Relaxed point defects in Ba3V6O19 (P1)

Each is one defect in a periodic cell, named by the atoms that it adds and removes. Nearby atoms may have rearranged, and its site needn't be the most stable one. Unless it was free, the lattice is the bulk crystal's, which may come from another functional.

One V vacancy (Ba9O57V17, net moment 1 μB), relaxed in r2SCAN:
83
Lattice="-7.5926 -0.0299 -7.9958 -4.6403 -7.1621 -16.0625 -4.6799 -6.98 7.9626" pbc="T T T"
O -13.023 -8.472 -18.457
O -11.35 -6.152 -18.479
V -9.883 -5.425 -18.188
O -10.236 -9.304 -17.492
O -9.408 -6.195 -16.63
O -7.242 -8.231 -16.478
Ba -12.095 -7.394 -16.096
V -8.297 -7.1 -15.553
O -11.782 -9.972 -15.483
O -7.255 -6.106 -14.747
O -9.273 -7.898 -14.5
O -14.444 -10.437 -14.284
O -9.845 -3.826 -14.055
O -16.027 -12.867 -13.756
O -5.407 -8.274 -13.619
O -13.853 -9.741 -13.162
O -9.797 -10.71 -12.944
O -7.359 -3.587 -12.741
Ba -10.458 -8.188 -12.095
Ba -6.321 -6.029 -12.113
O -13.634 -12.835 -11.5
O -7.886 -8.297 -11.37
O -8.991 -5.905 -11.354
O -13.029 -8.381 -10.381
O -11.408 -5.985 -10.425
O -8.336 -1.301 -10.369
O -7.193 -10.666 -10.104
V -6.985 -8.92 -10.148
V -9.902 -5.364 -10.103
O -11.975 -11.349 -9.751
O -10.744 -12.104 -9.585
O -6.067 -5.142 -9.499
O -7.375 -4.505 -9.509
O -10.254 -9.223 -9.438
O -5.678 -2.295 -9.359
V -10.814 -10.497 -8.618
O -7.349 -8.134 -8.577
O -9.535 -6.134 -8.515
V -6.193 -3.557 -8.491
O -9.432 -11.099 -7.563
O -12.033 -9.857 -7.483
V -8.39 -7.109 -7.518
O -4.826 -4.105 -7.422
O -7.483 -2.867 -7.429
O -7.354 -6.198 -6.621
O -9.36 -8.001 -6.531
V -8.52 -11.208 -6.055
V -12.986 -9.932 -5.946
V -3.926 -4.392 -5.931
V -8.393 -2.777 -5.873
O -4.033 -6.052 -5.669
O -5.724 -8.618 -5.522
O -9.293 -10.571 -4.775
O -4.697 -3.689 -4.675
O -7.465 -3.465 -4.723
Ba -10.512 -8.186 -4.047
Ba -5.818 -1.223 -3.996
Ba -6.416 -5.835 -3.915
O -9.051 -5.778 -3.455
O -7.936 -8.18 -3.173
O -3.222 -1.174 -3.19
O -11.387 -5.999 -2.394
V -9.906 -5.285 -2.151
O -7.161 -10.623 -2.066
V -6.976 -8.863 -2.035
O -2.389 -3.569 -2.012
V -2.27 -1.812 -2.02
O -7.303 -4.282 -1.797
O -6.443 -5.279 -1.181
O -9.417 -6.035 -0.591
V -6.168 -3.444 -0.564
O -7.319 -8.184 -0.413
Ba -12.146 -7.037 0.01
Ba -4.662 -6.993 0
O -4.68 -4.126 0.422
V -8.43 -7.074 0.496
O -9.549 -7.924 1.362
O -7.47 -6.216 1.508
V -4.056 -4.171 2.044
O -2.439 -3.406 2.114
O -5.531 -8.294 2.421
O -3.989 -5.81 2.392
Ba -6.349 -5.988 3.936
